Relaxed structures: amorphous SiO2/HfO2 with an oxide layer of 75% Sr and 25% Gd

Each slab has the added oxide between SiO2 below and HfO2 above. Learned potentials melted, quenched and relaxed it. DFT then relaxed only its middle, for up to 12 steps.

A slab (Gd2Hf24O105Si24Sr6), relaxed in r2SCAN:
161
Lattice="10.5 0 0 0 10.5 0 0 0 29" pbc="T T F"
O 8.869 8.301 5.172
O 10.175 5.834 5.293
O 0.759 0.532 5.429
O 6.502 7.397 5.419
O 6.655 10.052 5.422
O 0.396 3.266 5.475
O 6.299 2.237 5.558
O 8.28 4 5.573
O 0.887 8.255 5.734
Si 7.415 8.677 5.816
Si 10.03 7.358 5.86
Si 9.808 4.388 5.968
O 5.803 4.938 5.971
Si 6.811 3.659 6.165
Si 0.844 1.93 6.28
Si 6.358 0.833 6.403
Si 0.954 9.727 6.415
Si 6.037 6.415 6.614
O 2.39 1.992 6.843
O 4.859 0.7 7.119
O 2.43 9.941 7.083
O 7.738 0.859 7.302
O 4.779 7.23 7.256
O 9.678 7.114 7.423
O 10.159 9.803 7.437
O 10.222 1.77 7.479
O 7.6 8.695 7.458
Si 3.263 0.778 7.553
O 9.866 4.404 7.582
O 6.827 3.411 7.761
O 7.197 6.24 7.773
Si 9.21 0.554 7.949
Si 8.287 7.394 8.191
O 2.878 5.903 8.323
O 4.265 3.652 8.58
Si 3.914 7.117 8.599
O 3.268 8.513 9.049
Si 5.814 3.329 9.055
O 1.475 3.877 9.074
Si 10.363 4.256 9.114
Si 2.963 4.48 9.137
O 3.136 0.704 9.171
O 9.097 0.391 9.523
O 5.861 1.81 9.656
O 8.48 7.757 9.759
O 9.791 5.554 9.854
O 4.858 6.677 9.886
O 9.659 3.077 10.036
Si 3.46 9.825 9.979
O 6.194 4.339 10.206
O 5.006 9.935 10.451
O 0.669 7.747 10.739
O 3.286 4.75 10.751
Si 5.81 0.783 10.886
Gd 7.912 5.345 10.97
Si 9.567 7.871 11.025
Si 8.859 0.291 11.094
Si 4.215 6.025 11.242
O 2.429 9.665 11.22
O 7.287 0.385 11.381
O 9.438 9.393 11.642
Si 9.737 3.013 11.7
O 3.133 7.184 11.752
Si 1.855 8.217 11.753
O 9.703 1.369 11.985
O 8.986 6.907 12.149
O 5.046 1.371 12.204
O 8.328 3.619 12.243
O 0.455 3.797 12.318
O 5.032 5.762 12.586
Sr 2.561 3.581 13.158
O 1.438 8.267 13.284
Si 5.026 0.707 13.745
O 4.594 9.65 13.884
Sr 6.76 3.384 14.091
Sr 10.19 6.286 14.091
Gd 3.996 7.458 14.086
Sr 0.236 10.266 14.053
O 3.955 1.766 14.439
O 6.43 0.971 14.482
O 2.371 5.577 14.63
O 7.962 5.439 14.711
O 1.139 2.063 14.755
O 9.535 8.468 15.215
O 5.924 7.221 15.284
O 2.133 10.14 15.747
Si 6.9 6.008 15.776
Hf 2.549 1.588 15.874
O 5.916 4.683 16.125
Sr 6.003 9.639 16.13
O 3.201 7.577 16.206
Hf 2.424 5.723 16.564
O 2.929 3.577 16.742
O 7.795 6.561 17.118
Hf 9.482 8.276 17.09
O 0.746 7.175 17.221
Hf 2.35 8.966 17.344
O 7.938 9.567 17.572
O 5.451 1.814 17.715
O 0.951 4.89 17.786
O 0.381 9.662 17.831
O 4.11 9.758 17.836
Hf 5.298 3.824 17.91
O 4.058 5.593 17.896
O 2.255 1.314 17.95
O 7.249 4.105 18.334
Hf 2.003 3.35 18.602
O 0.236 2.403 19.02
Hf 4.25 0.87 19.103
Hf 7.635 5.93 19.129
O 2.459 7.521 19.108
O 6.192 7.634 19.245
O 9.05 7.607 19.164
Hf 0.666 0.511 19.301
O 3.853 2.915 19.272
Hf 0.669 6.285 19.263
Hf 7.582 9.168 19.426
Sr 8.354 2.425 19.491
Hf 4.337 6.764 19.464
O 9.405 5.13 19.848
O 2.153 5.007 19.935
O 5.704 5.197 19.857
O 2.44 10.366 19.925
O 5.983 10.394 19.86
O 9.251 10.407 19.901
O 4.116 1.148 21.503
O 0.613 1.153 21.504
O 7.621 1.152 21.507
O 0.616 6.404 21.516
O 4.118 6.398 21.512
O 7.624 6.401 21.511
O 0.62 3.876 21.712
O 4.116 3.872 21.701
O 7.621 3.875 21.706
O 0.62 9.123 21.704
O 4.121 9.121 21.698
O 7.624 9.124 21.701
Hf 2.369 4.99 21.999
Hf 5.869 4.989 21.993
Hf 9.37 4.992 22
Hf 2.371 10.238 21.983
Hf 5.872 10.239 21.987
Hf 9.371 10.243 21.99
Hf 0.618 2.401 23.094
Hf 4.117 2.401 23.089
Hf 7.618 2.403 23.093
Hf 0.621 7.657 23.099
Hf 4.122 7.655 23.093
Hf 7.623 7.655 23.094
O 2.366 1.107 23.454
O 5.868 1.108 23.46
O 9.368 1.11 23.464
O 2.37 3.549 23.526
O 5.865 3.549 23.516
O 9.368 3.552 23.526
O 2.371 6.362 23.47
O 5.873 6.359 23.464
O 9.37 6.362 23.474
O 2.374 8.804 23.517
O 5.872 8.801 23.515
O 9.372 8.806 23.521

A slab (Gd2Hf24O105Si24Sr6), relaxed in r2SCAN:
161
Lattice="10.5 0 0 0 10.5 0 0 0 29" pbc="T T F"
O 4.819 0.511 5.195
O 5.513 8.206 5.346
O 2.461 5.691 5.358
O 10.147 10.12 5.435
O 2.208 0.648 5.523
O 3.628 3.132 5.549
O 5.112 5.533 5.535
O 7.657 6.452 5.5
O 1.726 8.403 5.462
O 7.354 10.024 5.462
O 10.402 6.494 5.729
Si 5.764 9.775 5.79
Si 3.611 1.467 5.871
Si 6.106 6.777 5.938
Si 1.202 9.896 5.941
Si 3.704 4.766 5.961
Si 1.471 6.856 5.996
Si 8.765 9.824 6.279
Si 8.962 6.721 6.47
O 8.879 8.307 6.875
O 5.441 9.821 7.397
O 8.666 0.412 7.469
O 3.866 1.414 7.472
O 6.324 6.992 7.544
O 1.096 9.805 7.545
O 8.414 3.063 7.617
O 3.632 4.993 7.582
O 1.766 6.825 7.605
O 8.94 5.704 7.75
Si 5.03 0.634 8.288
O 6.371 1.542 8.339
Si 7.987 1.631 8.266
Si 3.048 6.274 8.426
Si 8.961 4.293 8.547
O 4.09 7.516 8.625
O 0.04 3.918 8.907
Si 5.598 6.893 8.965
Si 0.951 10.334 9.025
O 1.095 1.448 9.074
O 5.492 5.349 9.564
O 4.603 0.351 9.811
O 8.31 1.473 9.831
O 10.117 9.755 9.794
Si 0.774 2.828 9.876
O 2.511 5.967 9.919
O 2.132 9.606 9.855
O 8.271 4.488 9.967
O 6.25 7.41 10.353
O 1.989 3.381 10.816
O 10.282 2.377 11.082
Si 5.967 5.78 11.128
Si 8.837 1.709 11.31
Si 4.711 0.443 11.422
Si 2.898 6.39 11.412
Si 2.231 9.459 11.437
Si 9.802 9.479 11.352
O 9.161 8.057 11.739
O 4.446 6.205 11.819
O 2.698 7.964 11.824
O 5.976 4.304 11.905
O 3.191 0.104 12.02
O 8.915 0.183 11.953
O 5.162 1.886 11.976
Sr 9.282 4.644 12.043
O 5.704 9.93 12.123
O 0.755 9.593 12.158
O 1.892 5.53 12.349
O 7.156 6.357 12.334
Si 2.057 3.865 12.414
O 8.191 2.532 12.503
Si 5.143 3.291 12.834
Si 8.232 7.415 12.937
O 3.547 3.622 12.981
O 0.869 3.364 13.342
Sr 5.111 7.989 13.264
Sr 6.949 0.844 13.617
O 7.504 8.579 13.792
O 9.242 6.536 13.878
O 5.755 3 14.307
Sr 1.01 8.66 14.621
O 3.417 8.6 14.739
Sr 0.178 1.865 15.058
O 9.435 10.149 15.167
Hf 7.908 9.113 15.751
O 6.381 10.337 15.913
Gd 9.26 5.799 16.005
O 1.739 0.178 16.112
O 7.3 7.205 16.149
Gd 3.939 9.933 16.194
O 10.497 3.965 16.522
O 0.268 7.239 16.469
Sr 5.83 3.468 16.833
O 4.817 1.302 17.599
O 4.894 5.685 17.55
O 7.756 5.343 17.776
O 5.299 8.84 17.846
O 7.934 9.137 17.835
O 7.524 1.857 17.889
O 2.395 2.115 17.906
O 2.656 8.897 17.873
Hf 6.296 6.954 17.955
Hf 1.369 0.263 18.061
O 2.061 5.459 18.061
Hf 6.418 0.178 18.189
Hf 1.089 3.62 18.177
Hf 1.219 7.372 18.222
O 10.393 1.584 18.318
O 0.188 9.242 18.707
O 4.81 3.637 19.221
O 10.028 6.871 19.198
Hf 3.755 5.354 19.332
Hf 3.846 1.916 19.381
Hf 8.76 2.088 19.4
O 10.037 3.861 19.389
Hf 8.696 5.329 19.519
Hf 8.952 8.746 19.481
Hf 3.958 8.836 19.506
O 4.934 7.063 19.653
O 5.094 0.116 19.768
O 2.456 0.204 19.826
O 7.58 7.177 19.82
O 7.933 0.153 19.878
O 2.371 3.67 19.939
O 2.413 7.272 19.927
O 7.607 3.663 20.003
O 3.587 1.917 21.549
O 3.582 5.416 21.548
O 8.839 1.917 21.567
O 8.834 5.421 21.566
O 3.588 8.93 21.55
O 8.843 8.927 21.567
O 1.054 5.416 21.75
O 1.057 1.917 21.753
O 6.313 1.919 21.759
O 6.309 5.421 21.753
O 1.06 8.919 21.755
O 6.314 8.922 21.758
Hf 2.174 0.169 22.035
Hf 2.17 3.667 22.033
Hf 7.424 3.67 22.049
Hf 2.169 7.168 22.031
Hf 7.424 7.17 22.05
Hf 7.428 0.171 22.052
Hf 4.834 1.919 23.14
Hf 10.091 1.915 23.15
Hf 4.832 5.419 23.137
Hf 10.088 5.415 23.149
Hf 4.836 8.922 23.138
Hf 10.093 8.917 23.15
O 3.543 0.174 23.511
O 8.797 0.17 23.529
O 3.539 3.671 23.506
O 8.793 3.668 23.523
O 3.54 7.171 23.5
O 8.794 7.17 23.523
O 0.74 0.166 23.57
O 5.983 0.169 23.572
O 0.736 3.666 23.567
O 5.979 3.672 23.567
O 0.736 7.164 23.565
O 5.979 7.17 23.569

A slab (Gd2Hf24O105Si24Sr6), relaxed in r2SCAN:
161
Lattice="10.5 0 0 0 10.5 0 0 0 29" pbc="T T F"
O 3.666 2.724 5.233
O 3.032 5.545 5.157
O 1.016 7.548 5.191
O 10.329 9.98 5.382
O 8.821 7.913 5.458
O 4.324 0.111 5.618
O 6.169 8.656 5.582
O 1.853 0.997 5.765
O 6.963 6.157 5.822
Si 2.386 6.914 5.839
O 3.54 8.05 5.819
O 9.912 2.078 5.878
Si 3.625 4.202 5.923
Si 10.304 8.427 5.86
Si 3.38 1.358 6.085
Si 7.364 7.682 6.125
Si 0.332 0.782 6.2
Si 4.714 9.126 6.163
O 7.902 3.769 6.31
O 5.187 4.408 6.29
O 10.488 4.592 6.602
Si 9.413 3.357 6.745
Si 6.7 4.818 6.668
O 2.556 3.998 7.146
O 1.871 6.428 7.322
O 10.494 8.426 7.49
Si 1.29 4.928 7.558
O 3.558 1.579 7.692
O 7.48 7.823 7.725
O 0.295 0.471 7.804
O 4.841 9.188 7.764
O 9.469 2.91 8.306
O 6.757 5.049 8.279
Si 10.331 9.633 8.579
O 4.723 3.605 8.906
Si 4.096 2.138 9.101
O 0.855 4.499 9.068
O 8.804 9.671 9.097
Si 7.694 8.476 9.203
Si 4.974 9.823 9.254
Si 5.64 4.817 9.417
O 5.161 0.941 9.473
Si 9.991 3.725 9.589
O 4.865 6.236 9.627
O 6.33 9.111 9.826
O 0.897 9.265 9.763
O 8.987 4.924 10.013
O 3.587 9.499 9.997
O 2.988 2.413 10.267
O 8.292 7.425 10.296
O 2.549 7.237 10.583
Si 2.229 8.839 10.586
O 9.919 2.627 10.782
O 6.222 4.285 10.814
Si 3.927 6.445 10.964
Si 8.848 6.13 11.072
O 3.618 4.898 11.349
Si 2.856 3.482 11.505
O 1.325 4.016 11.66
O 10.286 6.268 11.829
O 2.027 9.355 12.107
O 4.687 7.059 12.228
Si 9.349 2.596 12.311
O 7.747 2.897 12.302
Si 6.907 4.322 12.263
O 7.806 5.691 12.253
Si 0.537 5.059 12.64
O 3.341 2.832 12.871
O 9.772 1.328 13.14
O 4.381 10.262 13.081
O 9.886 3.963 13.179
Si 2.9 9.721 13.427
O 6.048 4.21 13.597
Sr 5.31 1.835 13.821
O 1.454 5.501 13.843
Gd 5.48 8.312 13.88
Sr 1.351 2.383 14.256
Sr 3.99 5.321 14.277
O 1.956 0.068 14.467
O 3.23 8.472 14.455
Sr 9.275 0.085 15.151
O 5.832 6.728 15.256
O 6.737 9.423 15.421
Sr 8.062 3.981 15.483
O 7.275 1.663 15.562
O 2.88 3.553 15.728
O 10.106 2.419 16.043
O 0.271 8.717 16.071
O 4.556 1.19 16.219
Sr 1.149 5.617 16.182
Hf 2.081 9.281 16.167
O 9.036 6.732 16.451
Hf 6.302 0.425 16.683
O 2.887 7.351 16.661
Gd 6.939 7.537 16.943
O 1.831 0.7 17.262
Hf 3.341 2.448 17.268
O 8.461 9.41 17.645
O 8.736 3.945 17.847
O 5.049 9.331 17.822
Hf 10.27 2.684 17.94
O 4.76 3.668 17.874
Hf 9.942 7.835 17.884
O 1.549 3.587 18.01
O 1.729 8.836 18.223
O 5.408 6.561 18.358
Hf 3.726 7.749 18.391
O 0.49 6.218 18.523
O 6.734 0.902 18.648
O 8.332 6.9 18.904
O 10.191 1.039 19.078
Hf 1.682 0.002 19.247
O 3.45 1.111 19.178
Hf 4.918 4.884 19.39
Hf 8.544 5.078 19.488
O 3.161 6.204 19.468
Hf 8.486 10.248 19.459
Hf 5.096 10.458 19.55
Hf 1.612 4.925 19.582
O 10.118 9.064 19.855
O 10.267 3.957 19.989
O 6.789 4.238 19.955
O 3.448 9.151 19.983
O 3.268 3.81 20.076
O 6.79 9.279 20.066
O 1.531 5.119 21.624
O 5.041 5.119 21.62
O 8.537 5.118 21.624
O 1.535 10.372 21.624
O 5.042 10.374 21.619
O 8.545 10.368 21.628
O 1.536 2.595 21.812
O 5.038 2.597 21.813
O 8.536 2.59 21.813
O 1.54 7.847 21.815
O 5.044 7.849 21.804
O 8.546 7.844 21.815
Hf 3.286 3.715 22.106
Hf 6.79 3.715 22.107
Hf 10.285 3.714 22.106
Hf 3.293 8.966 22.102
Hf 6.796 8.967 22.102
Hf 10.292 8.967 22.113
Hf 1.538 1.13 23.205
Hf 5.04 1.132 23.202
Hf 8.538 1.13 23.208
Hf 1.536 6.381 23.204
Hf 5.039 6.384 23.197
Hf 8.539 6.379 23.206
O 3.287 2.283 23.633
O 6.787 2.284 23.637
O 10.286 2.282 23.633
O 3.287 5.094 23.57
O 6.79 5.093 23.576
O 10.287 5.09 23.576
O 3.293 7.533 23.627
O 6.787 7.534 23.627
O 10.29 7.532 23.64
O 3.294 10.342 23.569
O 6.79 10.343 23.571
O 10.293 10.341 23.585

A slab (Gd2Hf24O105Si24Sr6), relaxed in r2SCAN:
161
Lattice="10.5 0 0 0 10.5 0 0 0 29" pbc="T T F"
O 9.397 2.346 5.123
O 8.346 4.826 5.13
O 0.727 4.237 5.157
Si 9.644 3.925 5.525
O 1.41 1.772 5.593
O 10.32 10.194 5.614
O 6.551 6.678 5.737
O 3.377 3.662 5.801
Si 10.37 1.303 5.91
Si 1.814 3.294 6.003
O 2.364 9.515 6.118
Si 7.235 5.285 6.247
O 4.699 8.564 6.342
O 6.019 4.172 6.392
Si 0.819 9.331 6.569
O 4.219 6.012 6.662
Si 5.361 7.169 6.729
Si 4.443 4.417 6.785
O 0.429 7.787 6.897
O 9.6 4.135 7.112
Si 3.451 9.07 7.246
O 9.992 1.498 7.491
O 1.483 3.366 7.601
O 7.773 5.666 7.756
O 2.749 7.837 8.084
O 0.869 9.965 8.069
Si 0.24 4.218 8.231
Si 1.226 7.245 8.246
O 4.053 10.207 8.249
O 4.112 3.984 8.309
O 0.948 5.666 8.342
O 5.928 7.349 8.257
Si 10.428 0.563 8.744
Si 7.283 6.74 8.864
O 8.445 7.801 9.066
O 4.994 1.745 9.454
O 9.303 10.166 9.501
O 10.234 3.654 9.624
O 0.494 7.886 9.601
Si 4.545 0.181 9.734
Si 4.252 3.148 9.655
O 0.781 1.252 9.945
Si 9.532 8.559 9.998
O 2.789 2.927 10.338
O 6.902 6.072 10.29
O 7.786 3.627 10.527
O 5.654 9.921 10.537
O 5.133 4.07 10.627
O 3.168 0.309 10.662
Si 2.103 1.522 10.835
Si 6.589 4.625 10.949
Si 9.352 3.931 10.961
O 9.69 5.368 11.518
O 9.139 8.592 11.537
Sr 7.595 0.127 11.712
O 9.678 2.783 12.072
O 1.922 1.644 12.433
O 6.619 4.858 12.539
Sr 1.608 5.567 12.518
Sr 8.377 6.781 12.963
O 3.897 5.154 13.302
O 7.749 1.81 13.601
Si 9.218 2.416 13.611
Si 5.435 5.127 13.68
O 6.55 9.886 13.734
Sr 4.119 0.052 13.914
Si 1.417 2.105 13.948
O 5.984 6.675 14.024
O 10.434 1.421 14.094
O 1.237 3.721 14.102
O 0.028 6.472 14.069
O 9.083 3.611 14.731
O 5.702 3.982 14.8
O 2.519 1.593 14.989
O 4.198 8.366 15.256
Si 6.889 10.076 15.315
Si 5.581 7.433 15.417
Hf 10.419 5.075 15.457
Gd 7.177 2.713 15.735
Sr 3.385 3.922 15.71
O 6.762 8.473 15.795
Sr 10.025 8.459 15.8
O 8.305 0.145 15.897
O 5.714 0.642 15.851
O 1.819 9.276 15.883
O 1.715 5.613 16.134
O 8.876 6.129 16.135
O 5.122 6.251 16.368
Si 3.135 8.65 16.502
O 3.758 9.814 17.495
Gd 1.663 0.635 17.731
O 7.025 4.505 17.735
O 10.423 4.587 17.676
O 3.032 7.489 17.652
O 7.011 1.907 17.83
O 10.259 1.894 17.773
O 3.678 2.034 17.783
O 10.279 9.787 17.782
O 3.55 4.828 18.036
O 0.001 7.148 17.965
O 6.937 9.912 18.024
O 7.027 7.06 18.14
Hf 8.706 0.482 18.173
Hf 5.282 0.608 18.152
Hf 1.661 5.821 18.154
Hf 8.729 5.853 18.173
Hf 5.426 5.729 18.286
Hf 10.466 3.155 19.343
Hf 3.465 3.232 19.413
Hf 7.048 3.189 19.432
Hf 10.484 8.51 19.443
O 1.774 9.607 19.411
O 1.654 4.32 19.536
Hf 3.427 8.508 19.489
Hf 6.964 8.519 19.483
O 8.756 4.327 19.598
O 5.118 9.621 19.635
O 5.327 4.261 19.693
O 8.73 9.598 19.71
O 5.284 1.767 19.838
O 8.7 1.775 19.847
O 1.732 1.854 19.76
O 5.083 7.059 19.812
O 1.792 7.067 19.886
O 8.806 7.078 19.895
O 3.48 2.946 21.511
O 6.98 2.948 21.512
O 10.474 2.95 21.513
O 3.479 8.198 21.523
O 6.981 8.2 21.524
O 10.473 8.201 21.525
O 3.481 0.419 21.708
O 6.982 0.42 21.712
O 10.481 0.421 21.712
O 3.482 5.672 21.715
O 6.983 5.673 21.716
O 10.482 5.674 21.719
Hf 1.731 1.535 21.994
Hf 5.233 1.534 21.994
Hf 8.731 1.538 21.997
Hf 1.732 6.787 22.008
Hf 5.234 6.786 22.008
Hf 8.731 6.79 22.011
Hf 3.482 4.197 23.097
Hf 6.983 4.197 23.099
Hf 10.482 4.199 23.1
Hf 3.482 9.453 23.103
Hf 6.982 9.452 23.106
Hf 10.48 9.454 23.107
O 1.733 0.1 23.525
O 5.23 0.1 23.526
O 8.732 0.101 23.528
O 1.731 2.904 23.465
O 5.231 2.903 23.466
O 8.73 2.905 23.472
O 1.735 5.345 23.531
O 5.232 5.344 23.53
O 8.733 5.346 23.532
O 1.729 8.158 23.478
O 5.231 8.157 23.48
O 8.729 8.158 23.486

A slab (Gd2Hf24O105Si24Sr6), relaxed in r2SCAN:
161
Lattice="10.5 0 0 0 10.5 0 0 0 29" pbc="T T F"
O 9.19 0.723 5.136
O 6.332 1.3 5.115
O 3.861 0.31 5.279
O 1.359 10.039 5.362
O 3.289 8.157 5.542
O 3.444 5.372 5.695
Si 7.74 1.018 5.889
Si 2.856 9.693 5.924
Si 10.483 0.13 6.007
Si 4.929 1.329 5.969
O 4.402 2.863 6.049
Si 3.821 6.833 6.321
O 5.456 6.79 6.338
Si 3.469 4.04 6.644
O 7.414 4.981 6.608
O 1.947 3.514 6.694
O 8.003 7.577 6.704
O 7.447 10.14 6.671
O 9.841 3.925 6.842
O 0.426 1.409 6.877
O 7.867 2.301 6.876
O 9.927 9.384 6.88
Si 6.879 6.454 7.033
Si 0.567 2.962 7.268
Si 8.284 3.799 7.304
Si 8.409 9.022 7.309
O 5.157 0.792 7.502
O 3.045 9.826 7.555
O 3.082 6.84 7.799
O 3.98 4.497 8.149
O 5.314 8.679 8.322
Si 4.472 10.071 8.328
O 6.716 6.516 8.652
O 0.556 2.949 8.886
O 8.104 3.951 8.896
O 8.279 9.181 8.901
Si 3.461 5.799 9.017
Si 5.731 7.561 9.393
O 9.62 5.907 9.944
O 4.528 6.634 9.945
O 4.216 10.311 9.896
O 2.394 5.263 10.124
Si 8.667 4.614 10.255
Si 0.3 2.573 10.408
Si 7.966 9.066 10.475
O 10.381 1.039 10.584
O 6.455 8.408 10.568
O 9.633 3.543 11.005
O 0.877 7.776 11.042
O 4.141 3.631 11.231
Si 10.023 6.893 11.193
O 1.603 2.975 11.273
O 7.489 4.93 11.319
O 8.748 7.915 11.27
O 8.134 10.434 11.319
Si 2.64 4.22 11.356
Si 3.875 10.153 11.505
O 2.256 9.981 11.621
Si 9.598 0.516 11.934
O 4.339 1.102 12.055
Si 1.236 8.882 12.233
Si 4.732 2.6 12.351
O 6.345 2.772 12.433
O 4.505 9.054 12.45
O 10.325 9.679 12.478
O 9.998 6.134 12.591
Si 7.001 4.279 12.77
O 2.399 4.784 12.875
Sr 6.153 7.482 12.871
O 9.512 1.658 13.016
O 5.889 5.228 13.378
Gd 10.349 4.215 13.683
O 1.52 8.254 13.677
O 4.083 2.955 13.788
O 8.161 3.974 13.833
Si 3.062 4.113 14.295
Sr 7.605 1.523 14.43
Gd 9.802 7.647 14.587
O 7.431 7.441 14.929
O 1.731 3.449 14.996
O 8.711 9.78 15.129
O 3.738 5.183 15.243
O 10.339 5.669 15.201
Sr 3.028 9.673 15.152
O 5.846 0.013 15.492
O 0.968 0.603 15.672
Sr 6.093 5.336 15.9
O 3.415 1.437 16.148
Hf 7.006 8.908 16.234
O 6.597 2.821 16.405
Sr 1.842 6 16.5
O 0.187 8.4 16.555
Hf 9.939 10.305 16.632
Hf 5.253 1.439 16.752
Hf 1.634 2.187 16.756
O 5.27 8.151 16.873
O 2.724 8.573 17.354
O 10.172 1.758 17.54
O 7.837 10.422 17.463
O 1.172 3.949 17.725
O 7.774 7.892 17.9
O 4.212 3.174 18.046
O 5.042 0.497 18.538
O 3.828 6.275 18.498
Hf 4.293 8.166 18.615
Hf 1.169 8.378 18.572
O 0.027 9.969 18.602
O 2.09 1.343 18.736
Sr 7.767 3.057 18.773
O 1.024 6.463 18.755
O 6.309 5.404 19.008
O 9.16 5.333 19.134
Hf 7.811 9.617 19.319
Hf 0.614 4.684 19.428
Hf 4.449 4.667 19.425
Hf 0.095 1.278 19.513
Hf 3.904 1.777 19.501
Hf 7.819 6.635 19.474
O 8.736 0.75 19.801
O 6.056 8.528 19.873
O 2.64 8.65 19.91
O 9.863 3.119 19.977
O 9.136 8.287 20.015
O 5.61 3.048 20.057
O 2.57 3.682 20.054
O 0.667 1.811 21.603
O 4.163 1.812 21.605
O 7.666 1.811 21.604
O 0.667 7.062 21.608
O 4.165 7.061 21.608
O 7.663 7.063 21.608
O 0.664 4.333 21.796
O 4.165 4.333 21.801
O 7.665 4.333 21.799
O 0.665 9.582 21.799
O 4.168 9.585 21.797
O 7.664 9.583 21.802
Hf 2.414 3.215 22.089
Hf 5.915 3.216 22.089
Hf 9.415 3.215 22.088
Hf 2.416 8.465 22.092
Hf 5.914 8.464 22.094
Hf 9.415 8.465 22.093
Hf 0.666 0.55 23.185
Hf 4.167 0.55 23.186
Hf 7.666 0.548 23.187
Hf 0.665 5.798 23.186
Hf 4.164 5.799 23.19
Hf 7.665 5.799 23.188
O 2.414 1.839 23.561
O 5.916 1.833 23.556
O 9.415 1.835 23.557
O 2.412 4.648 23.615
O 5.916 4.644 23.618
O 9.415 4.646 23.616
O 2.415 7.089 23.564
O 5.912 7.084 23.564
O 9.415 7.086 23.562
O 2.416 9.899 23.614
O 5.914 9.893 23.623
O 9.416 9.895 23.619

A slab (Gd2Hf24O105Si24Sr6), relaxed in r2SCAN:
161
Lattice="10.5 0 0 0 10.5 0 0 0 29" pbc="T T F"
O 3.067 4.83 5.163
O 4.667 7.1 5.231
O 5.625 4.54 5.283
O 2.52 8.545 5.358
O 5.421 1.825 5.544
O 1.335 2.779 5.572
O 0.708 10.421 5.615
Si 4.436 5.567 5.677
O 0.04 7.7 5.693
O 4.965 9.688 5.676
O 9.241 5.176 5.803
O 7.597 3.036 6.042
Si 4.02 8.399 5.967
O 3.071 0.876 6.064
Si 5.995 3.208 6.148
Si 1.106 8.886 6.075
Si 1.522 1.25 6.178
Si 2.011 4.146 6.205
Si 4.64 0.647 6.309
Si 10.241 6.297 6.471
O 1.077 5.396 6.659
Si 8.636 4.002 6.773
O 4.352 5.691 7.298
O 9.753 3.099 7.514
O 2.792 3.655 7.558
O 3.855 8.33 7.597
O 1.115 1.322 7.723
O 5.402 3.393 7.672
O 1.316 8.785 7.702
O 5.012 0.699 7.893
O 7.817 4.798 7.929
O 9.558 6.74 7.89
Si 4.153 4.334 8.157
Si 10.461 2.067 8.531
Si 2.661 8.774 8.619
Si 8.626 5.834 8.859
O 3.072 10.176 9.284
Si 4.322 0.712 9.42
O 0.779 3.118 9.432
O 9.498 1.19 9.48
O 3.935 4.508 9.738
O 9.355 4.717 9.847
O 7.615 6.735 9.764
O 3.513 2.064 9.893
O 2.619 7.76 9.862
Sr 7.045 2.365 10.172
O 5.037 6.849 10.287
O 5.516 0.602 10.447
Si 0.285 4.051 10.686
Si 3.341 3.389 10.81
Si 6.486 6.493 10.907
Si 3.744 7.517 11.001
Si 9.77 1.219 11.118
O 0.637 5.592 11.131
O 6.49 4.904 11.316
O 1.903 3.563 11.491
O 8.317 0.683 11.591
O 9.968 2.782 11.575
O 0.349 0.173 11.69
O 4.39 8.796 11.812
O 4.405 3.433 12.079
O 2.98 6.559 12.068
O 0.76 8.025 12.088
Si 1.331 6.501 12.261
O 6.616 7.413 12.258
O 6.791 2.628 12.604
Si 5.915 3.97 12.561
Si 0.25 9.377 12.798
Si 5.609 8.553 12.917
Si 8.12 0.026 13.086
O 9.125 9.218 13.125
O 6.603 9.898 13.135
Sr 4.737 1.121 13.539
O 1.06 5.912 13.695
Sr 0.842 2.041 13.974
O 6.004 4.602 14.013
O 1.05 9.898 14.039
O 8.602 1.054 14.216
O 4.948 8.305 14.33
Gd 7.679 3.086 14.932
O 9.845 3.749 14.896
O 2.869 1.169 15.147
Sr 4.234 5.767 15.189
O 6.046 1.603 15.412
O 2.216 3.839 15.542
Hf 0.612 5.178 15.466
Sr 7.801 8.231 15.589
Sr 2.51 9.259 15.829
O 9.645 6.509 16.049
O 2.139 6.67 16.154
O 6.171 6.729 16.212
Hf 2.746 2.316 16.73
O 7.804 2.528 17.234
O 4.569 3.091 17.176
O 0.593 9.949 17.326
Hf 5.99 1.461 17.361
O 0.804 2.321 17.381
O 7.456 10.322 17.44
O 4.256 0.301 17.524
Gd 9.533 1.056 17.63
O 0.693 4.984 17.645
O 7.759 5.083 17.784
O 4.223 5.658 17.904
Hf 9.469 6.224 18.004
Hf 2.287 6.433 18.097
Hf 6.178 6.44 18.081
O 8.068 7.654 18.191
O 2.836 8.332 18.381
O 0.485 7.351 18.786
O 2.678 2.757 18.928
O 5.687 8.198 18.924
Hf 0.791 3.562 19.144
Hf 4.343 3.905 19.108
Hf 0.891 9.264 19.108
Hf 4.207 9.64 19.148
O 6.013 2.643 19.158
Hf 7.796 3.638 19.172
Hf 7.505 9.309 19.169
O 9.516 2.514 19.315
O 9.459 10.111 19.523
O 5.989 0.058 19.697
O 9.512 5.031 19.686
O 2.41 5.127 19.69
O 6.039 5.122 19.71
O 2.43 10.443 19.736
O 0.734 3.929 21.306
O 4.231 3.928 21.308
O 7.731 3.928 21.306
O 0.733 9.18 21.304
O 4.232 9.178 21.305
O 7.733 9.179 21.303
O 0.734 1.206 21.499
O 4.234 1.206 21.5
O 7.733 1.205 21.498
O 0.734 6.456 21.5
O 4.233 6.454 21.503
O 7.734 6.455 21.498
Hf 2.483 0.093 21.789
Hf 5.983 0.092 21.788
Hf 9.484 0.093 21.788
Hf 2.482 5.342 21.791
Hf 5.983 5.341 21.791
Hf 9.484 5.342 21.79
Hf 0.734 2.678 22.889
Hf 4.234 2.677 22.89
Hf 7.733 2.677 22.889
Hf 0.734 7.929 22.889
Hf 4.234 7.928 22.89
Hf 7.734 7.928 22.887
O 2.484 1.53 23.314
O 5.983 1.532 23.313
O 9.483 1.53 23.312
O 2.481 3.972 23.266
O 5.983 3.973 23.265
O 9.483 3.971 23.262
O 2.483 6.781 23.315
O 5.985 6.783 23.313
O 9.483 6.781 23.314
O 2.481 9.223 23.263
O 5.984 9.223 23.262
O 9.482 9.222 23.26
